Relaxed structures: C2/m Sb2AsS2(20-1) on Fd-3m Ge(110)

2 cells of Sb2AsS2(20-1) on 4 of Ge(110), with [010] along [1-10]; the film is strained by +1.5% and −1.1% in the plane and +0.0% along its normal. The learned potential PET-MAD placed the film on the substrate, for up to three pairs of terminations. DFT then relaxed up to 6 Å on each side of the interface, with the rest of the substrate held and the rest of the film rigid, and the same atoms of each slab alone.

The interface (20 As, 88 Ge, 8 H, 40 S and 40 Sb atoms), relaxed in r2SCAN+rVV10:
196
Lattice="4.0008 0 0 0 22.632 0 0 0 61.44" pbc="T T F"
H 0.011 1.942 6.507
H 2.002 5.136 6.504
H 0.011 7.6 6.507
H 2.002 10.794 6.504
H 0.011 13.258 6.507
H 2.002 16.452 6.504
H 0.011 18.916 6.507
H 2.002 22.11 6.504
Ge 0.004 2.852 7.749
Ge 2.004 4.229 7.749
Ge 0.004 8.509 7.749
Ge 2.004 9.887 7.749
Ge 0.004 14.168 7.749
Ge 2.004 15.545 7.749
Ge 0.004 19.826 7.749
Ge 2.004 21.203 7.749
Ge 2.004 0.001 9.721
Ge 0.004 1.418 9.72
Ge 2.004 5.659 9.721
Ge 0.004 7.076 9.72
Ge 2.004 11.317 9.721
Ge 0.004 12.734 9.72
Ge 2.004 16.975 9.721
Ge 0.004 18.392 9.72
Ge 0.002 2.829 11.723
Ge 2.003 4.246 11.723
Ge 0.002 8.487 11.723
Ge 2.003 9.904 11.723
Ge 0.002 14.145 11.723
Ge 2.003 15.562 11.723
Ge 0.002 19.803 11.723
Ge 2.003 21.22 11.723
Ge 2 0 13.724
Ge 0 1.415 13.724
Ge 2 5.658 13.724
Ge 0 7.073 13.724
Ge 2 11.316 13.724
Ge 0 12.731 13.724
Ge 2 16.974 13.724
Ge 0 18.389 13.724
Ge 0 2.829 15.724
Ge 2 4.244 15.724
Ge 0 8.487 15.724
Ge 2 9.902 15.724
Ge 0 14.145 15.724
Ge 2 15.56 15.724
Ge 0 19.803 15.724
Ge 2 21.218 15.724
Ge 2 0 17.725
Ge 0 1.415 17.725
Ge 2 5.658 17.725
Ge 0 7.073 17.725
Ge 2 11.316 17.725
Ge 0 12.731 17.725
Ge 2 16.974 17.725
Ge 0 18.389 17.725
Ge 0 2.829 19.725
Ge 2 4.244 19.725
Ge 0 8.487 19.725
Ge 2 9.902 19.725
Ge 0 14.145 19.725
Ge 2 15.56 19.725
Ge 0 19.803 19.725
Ge 2 21.218 19.725
Ge 2 0 21.725
Ge 0 1.415 21.725
Ge 2 5.658 21.725
Ge 0 7.073 21.725
Ge 2 11.316 21.725
Ge 0 12.731 21.725
Ge 2 16.974 21.725
Ge 0 18.389 21.725
Ge 0 2.854 23.679
Ge 2.001 4.255 23.719
Ge 2 9.887 23.734
Ge 4 19.794 23.733
Ge 2 21.213 23.729
Ge 0 8.456 23.761
Ge 4 14.151 23.757
Ge 2 15.581 23.781
Ge 2 0.037 25.687
Ge 4 1.466 25.658
Ge 0.001 6.974 25.725
Ge 4 12.693 25.746
Ge 2.002 5.567 25.794
Ge 1.999 11.273 25.774
Ge 2 17.019 25.819
Ge 4 18.449 25.817
Ge 4 20.257 27.453
Ge 2 9.637 27.583
Ge 0.002 2.826 27.683
Ge 3.999 8.239 27.848
Ge 3.998 14.117 27.762
Ge 1.998 15.534 27.818
Ge 2.003 4.244 27.888
Ge 2 21.623 27.953
Sb 0.004 1.03 29.674
As 0.002 12.655 29.728
S 2.001 16.815 29.738
Sb 2.003 10.799 30.066
Sb 0.001 19.06 30.296
As 2.004 2.578 30.575
Sb 2.019 6.721 30.76
S 3.991 8.805 30.751
S 2.001 20.673 30.783
S 0.009 4.971 31.013
As 3.999 13.827 31.865
Sb 1.998 15.618 31.974
S 0.002 18.316 32.555
S 1.995 10.969 32.93
As 2.001 2.358 33.005
S 3.999 22.17 33.042
S 2.012 7.169 33.164
Sb 3.905 9.237 33.252
Sb 1.995 20.574 33.299
Sb 0.001 4.149 33.424
Sb 2.003 0.311 35.874
Sb 0.003 11.627 35.874
As 0.001 2.105 36.124
Sb 0.001 6.77 36.142
S 2.001 8.76 36.116
As 2.001 13.421 36.124
Sb 2.001 18.086 36.142
S 0.001 20.076 36.116
S 2.004 4.967 36.407
S 0.004 16.283 36.407
S 3.999 10.934 38.278
S 1.998 22.25 38.278
As 0.003 2.466 38.547
Sb 1.999 9.123 38.534
As 2.003 13.783 38.547
Sb 3.999 20.439 38.534
S 3.997 7.13 38.557
S 1.996 18.446 38.557
Sb 2.005 4.26 38.804
Sb 0.005 15.576 38.804
Sb 0.003 0.422 41.306
Sb 2.003 11.738 41.306
S 0.001 8.872 41.548
S 2.001 20.188 41.548
As 2.001 2.216 41.556
Sb 2.001 6.881 41.574
As 0.001 13.532 41.556
Sb 0.001 18.197 41.574
S 0.004 5.078 41.839
S 2.004 16.394 41.839
S 1.998 11.046 43.711
S 3.999 22.361 43.711
As 2.003 2.578 43.979
S 1.996 7.242 43.99
Sb 3.999 9.235 43.967
As 0.003 13.894 43.979
S 3.997 18.558 43.99
Sb 1.999 20.551 43.967
Sb 0.005 4.371 44.236
Sb 2.005 15.687 44.236
Sb 2.003 0.534 46.738
Sb 0.003 11.85 46.738
As 0.001 2.328 46.988
Sb 0.001 6.993 47.007
S 2.001 8.983 46.981
As 2.001 13.644 46.988
Sb 2.001 18.309 47.007
S 0.001 20.299 46.981
S 2.004 5.19 47.272
S 0.004 16.506 47.272
S 3.999 11.157 49.143
S 1.998 22.473 49.143
As 0.003 2.689 49.411
S 3.997 7.353 49.422
Sb 1.999 9.346 49.399
As 2.003 14.005 49.411
S 1.996 18.669 49.422
Sb 3.999 20.662 49.399
Sb 2.005 4.483 49.669
Sb 0.005 15.799 49.669
Sb 3.993 0.634 52.195
Sb 1.993 11.95 52.195
As 1.993 2.43 52.43
Sb 1.992 7.14 52.425
S 4 9.116 52.398
As 3.994 13.746 52.43
Sb 3.992 18.456 52.425
S 2 20.432 52.398
S 0 5.305 52.657
S 2 16.621 52.657
S 1.998 11.244 54.58
S 3.999 22.56 54.58
As 2 2.8 54.828
S 2 7.441 54.835
Sb 3.999 9.42 54.817
As 4 14.116 54.828
S 4 18.757 54.835
Sb 1.998 20.736 54.817
Sb 0.001 4.597 55.012
Sb 2.001 15.913 55.012

The strained slab of C2/m Sb2AsS2(20-1) alone (20 As, 40 S and 40 Sb atoms), relaxed in r2SCAN+rVV10:
100
Lattice="4.0008 0 0 0 22.632 0 0 0 38.4" pbc="T T F"
Sb 0.001 0.201 6.938
Sb 2.003 11.517 6.939
As 2.001 2.01 7.131
Sb 2.026 6.666 7.142
S 0.001 8.64 7.125
As 0.003 13.326 7.131
Sb 0.008 17.983 7.143
S 2.002 19.958 7.128
S 0.005 4.845 7.406
S 2.003 16.161 7.406
S 2.002 10.795 9.292
S 0.002 22.111 9.29
As 1.999 2.324 9.541
S 2.005 6.984 9.548
Sb 4 8.953 9.533
As 0.001 13.639 9.542
S 0.003 18.3 9.549
Sb 2.004 20.269 9.536
Sb 4 4.124 9.796
Sb 2.002 15.439 9.795
Sb 2.002 0.29 12.305
Sb 0.002 11.607 12.305
S 2.001 8.74 12.548
S 0 20.056 12.548
As 0.001 2.084 12.555
Sb 0 6.749 12.573
As 2.001 13.4 12.555
Sb 2.001 18.065 12.573
S 2.004 4.946 12.839
S 0.003 16.262 12.839
S 3.998 10.914 14.71
S 1.998 22.23 14.71
As 0.003 2.446 14.978
S 3.996 7.11 14.989
Sb 1.998 9.103 14.966
As 2.003 13.762 14.978
S 1.996 18.426 14.989
Sb 3.999 20.419 14.966
Sb 2.005 4.239 15.235
Sb 0.004 15.555 15.235
Sb 0.002 0.402 17.738
Sb 2.002 11.718 17.738
As 2.001 2.196 17.988
Sb 2.001 6.861 18.006
S 0 8.851 17.98
As 0.001 13.512 17.988
Sb 0 18.177 18.006
S 2.001 20.167 17.98
S 0.003 5.058 18.271
S 2.004 16.374 18.271
S 1.998 11.025 20.142
S 3.998 22.341 20.142
As 2.003 2.557 20.411
S 1.996 7.221 20.421
Sb 3.999 9.214 20.398
As 0.003 13.873 20.411
S 3.996 18.537 20.421
Sb 1.998 20.53 20.398
Sb 0.004 4.351 20.668
Sb 2.005 15.667 20.668
Sb 2.002 0.513 23.17
Sb 0.002 11.829 23.17
As 0.001 2.307 23.42
Sb 0 6.972 23.438
S 2.001 8.963 23.412
As 2.001 13.623 23.42
Sb 2.001 18.288 23.438
S 0 20.279 23.412
S 2.004 5.169 23.703
S 0.003 16.485 23.703
S 3.998 11.136 25.575
S 1.998 22.452 25.575
As 0.003 2.669 25.843
Sb 1.998 9.325 25.831
As 2.003 13.985 25.843
Sb 3.999 20.642 25.831
S 3.996 7.333 25.854
S 1.996 18.648 25.854
Sb 2.005 4.462 26.1
Sb 0.004 15.778 26.1
Sb 3.993 0.613 28.627
Sb 1.992 11.929 28.627
S 4 9.095 28.829
S 1.999 20.411 28.829
As 1.993 2.409 28.862
Sb 1.991 7.119 28.857
As 3.993 13.725 28.862
Sb 3.992 18.435 28.857
S 4 5.284 29.088
S 2 16.6 29.088
S 1.998 11.223 31.012
S 3.998 22.539 31.012
Sb 3.998 9.399 31.248
Sb 1.998 20.715 31.248
As 2 2.78 31.259
S 1.999 7.42 31.266
As 4 14.096 31.259
S 4 18.736 31.266
Sb 0 4.577 31.444
Sb 2.001 15.893 31.444
